Relaxed crystal structures

MgNi3N (Pm-3m), relaxed in r2SCAN:
{"group": "Pm-3m", "cell": {"a": 3.777}, "sites": [["Mg", "1a", 0, 0, 0], ["N", "1b", 0.5, 0.5, 0.5], ["Ni", "3c", 0, 0.5, 0.5]]}

Mg2PN3 (P42/mnm), relaxed in r2SCAN:
{"group": "P4_2/mnm", "cell": {"a": 5.317, "c": 9.661}, "sites": [["P", "4g", 0.3319, 0.6681, 0], ["Mg", "8j", 0.1796, 0.1796, 0.1643], ["N", "4f", 0.3443, 0.3443, 0], ["N", "8j", 0.2846, 0.2846, 0.3597]]}
